Relaxed structures: P-6m2 WC(10-10) on F-43m GaAs(100)

4 cells of WC(10-10) on 2 of GaAs(100), with [1-210] along [001]; the film is strained by −0.3% and −2.8% in the plane and +0.9% along its normal. The learned potential PET-MAD placed the film on the substrate, for up to three pairs of terminations. DFT then relaxed up to 6 Å on each side of the interface, with the rest of the substrate held and the rest of the film rigid, and the same atoms of each slab alone.

The interface (16 As, 20 C, 16 Ga and 20 W atoms), relaxed in r2SCAN+rVV10:
72
Lattice="3.9949 3.9949 0 -3.9949 3.9949 0 0 0 48" pbc="T T F"
As 0.002 5.972 6.816
Ga -1.498 5.989 8.601
Ga 1.494 5.989 8.607
As -1.999 3.994 9.927
As 1.998 3.991 9.929
Ga 0 0.022 11.36
Ga -0.001 3.974 11.36
As 0 1.998 12.775
As 0 5.992 12.775
Ga -1.998 1.998 14.188
Ga 1.998 1.998 14.188
As -1.998 3.995 15.6
As 1.997 3.995 15.6
Ga 0 0 17.012
Ga 0 3.995 17.012
As 0 1.998 18.425
As 0 5.992 18.425
Ga -1.998 1.998 19.837
Ga 1.998 1.998 19.837
As -1.998 3.995 21.25
As 1.997 3.995 21.25
Ga 0 0 22.662
Ga 0 3.995 22.662
As 0.004 1.997 24.028
As -0.003 5.99 24.112
Ga -1.93 2.112 25.486
Ga -2.066 5.866 25.501
As 2.014 3.994 26.708
As -1.983 3.98 27.127
Ga 0.354 4.792 28.268
Ga -0.299 7.218 28.255
As 0.054 2.02 28.833
C -0.887 7.035 30.248
C 1.017 5.031 30.253
C 1.04 1.081 30.358
C -0.909 2.993 30.359
W -0.957 1.026 31.095
W -2.936 3.03 31.064
W 1.087 3.05 31.094
W -0.93 5.038 31.063
C -1.937 2.033 32.754
C -3.93 4.035 32.753
C 0.065 4.035 32.753
C -1.928 6.036 32.753
W 0.065 2.037 33.613
W -1.932 4.035 33.603
W 2.062 4.035 33.62
W 0.065 6.033 33.605
C -0.933 3.036 35.291
C -2.93 5.034 35.291
C 1.065 5.034 35.291
C -0.933 7.031 35.291
W -0.936 1.039 36.147
W -2.933 3.036 36.147
W 1.062 3.036 36.147
W -0.936 5.034 36.147
C -1.935 2.037 37.83
C -3.932 4.034 37.83
C 0.062 4.034 37.83
C -1.935 6.032 37.83
W 0.063 2.038 38.696
W -1.935 4.035 38.696
W 2.06 4.035 38.696
W 0.063 6.032 38.696
C -0.937 3.034 40.399
C -2.935 5.032 40.399
C 1.06 5.032 40.399
C -0.937 7.029 40.399
W -0.936 1.038 41.159
W -2.934 3.036 41.159
W 1.061 3.036 41.159
W -0.936 5.033 41.159

The strained slab of P-6m2 WC(10-10) alone (20 C and 20 W atoms), relaxed in r2SCAN+rVV10:
40
Lattice="3.9949 3.9949 0 -3.9949 3.9949 0 0 0 24" pbc="T T F"
C -0.924 3.022 6.633
C -2.922 5.02 6.633
C 1.073 5.02 6.633
C -0.924 7.017 6.633
W -0.925 1.025 7.259
W -2.922 3.023 7.259
W 1.073 3.023 7.259
W -0.925 5.02 7.259
C -1.924 2.023 8.977
C -3.921 4.02 8.977
C 0.074 4.02 8.977
C -1.924 6.018 8.977
W 0.074 2.023 9.819
W -1.924 4.021 9.819
W 2.071 4.021 9.819
W 0.074 6.018 9.819
C -0.924 3.022 11.505
C -2.921 5.019 11.505
C 1.074 5.019 11.505
C -0.924 7.017 11.505
W -0.927 1.025 12.36
W -2.924 3.022 12.36
W 1.071 3.022 12.36
W -0.927 5.02 12.36
C -1.926 2.023 14.043
C -3.924 4.02 14.043
C 0.071 4.02 14.043
C -1.926 6.018 14.043
W 0.072 2.023 14.909
W -1.926 4.021 14.909
W 2.069 4.021 14.909
W 0.072 6.018 14.909
C -0.928 3.02 16.613
C -2.926 5.018 16.613
C 1.069 5.018 16.613
C -0.928 7.015 16.613
W -0.927 1.024 17.373
W -2.925 3.022 17.373
W 1.07 3.022 17.373
W -0.927 5.019 17.373

The interface (16 As, 20 C, 16 Ga and 20 W atoms), relaxed in r2SCAN+rVV10:
72
Lattice="3.9949 3.9949 0 -3.9949 3.9949 0 0 0 46.08" pbc="T T F"
Ga -3.994 3.994 6.57
As -0.006 2.286 6.665
As -0.003 5.702 6.664
Ga 1.994 1.995 8.172
Ga 1.993 5.991 8.171
As -2 3.992 9.62
As 1.999 3.991 9.618
Ga 0 0 11.027
Ga 0 3.995 11.027
As 0 1.998 12.44
As 0 5.992 12.44
Ga -1.998 1.998 13.852
Ga 1.998 1.998 13.852
As -1.998 3.995 15.264
As 1.997 3.995 15.264
Ga 0 0 16.677
Ga 0 3.995 16.677
As 0 1.998 18.089
As 0 5.992 18.089
Ga -1.998 1.998 19.502
Ga 1.998 1.998 19.502
As -1.998 3.995 20.914
As 1.997 3.995 20.914
Ga 0.001 4.021 22.325
Ga -0.001 7.971 22.32
As -0.016 1.998 23.724
As 0.063 5.995 23.76
Ga 1.962 1.978 25.136
Ga -1.896 2.018 25.305
As 1.647 3.931 26.588
As -2.794 3.9 26.666
Ga -0.453 5.087 26.838
C 1.945 3.872 28.544
C -2.064 3.868 28.55
C -0.081 5.853 28.62
C -0.062 1.88 28.683
W -0.059 3.849 29.394
W -2.076 5.872 29.383
W 1.95 5.864 29.356
W -0.059 7.877 29.354
C -1.064 4.858 31.045
C 2.933 4.859 31.035
C 0.935 6.862 31.03
C 0.938 2.867 31.057
W -1.065 2.863 31.894
W -3.061 4.859 31.894
W 0.936 4.864 31.896
W -1.061 6.86 31.894
C -0.061 1.867 33.575
C -2.059 3.864 33.575
C 1.936 3.864 33.575
C -0.061 5.862 33.575
W -0.064 3.864 34.431
W -2.062 5.862 34.431
W 1.933 5.862 34.431
W -0.064 7.859 34.431
C 0.934 2.865 36.113
C -1.063 4.862 36.113
C 2.932 4.862 36.113
C 0.934 6.86 36.113
W -1.063 2.866 36.979
W -3.061 4.863 36.979
W 0.934 4.863 36.979
W -1.063 6.861 36.979
C -0.066 1.865 38.683
C -2.063 3.862 38.683
C 1.932 3.862 38.683
C -0.066 5.86 38.683
W -0.065 3.864 39.443
W -2.062 5.861 39.443
W 1.933 5.861 39.443
W -0.065 7.859 39.443
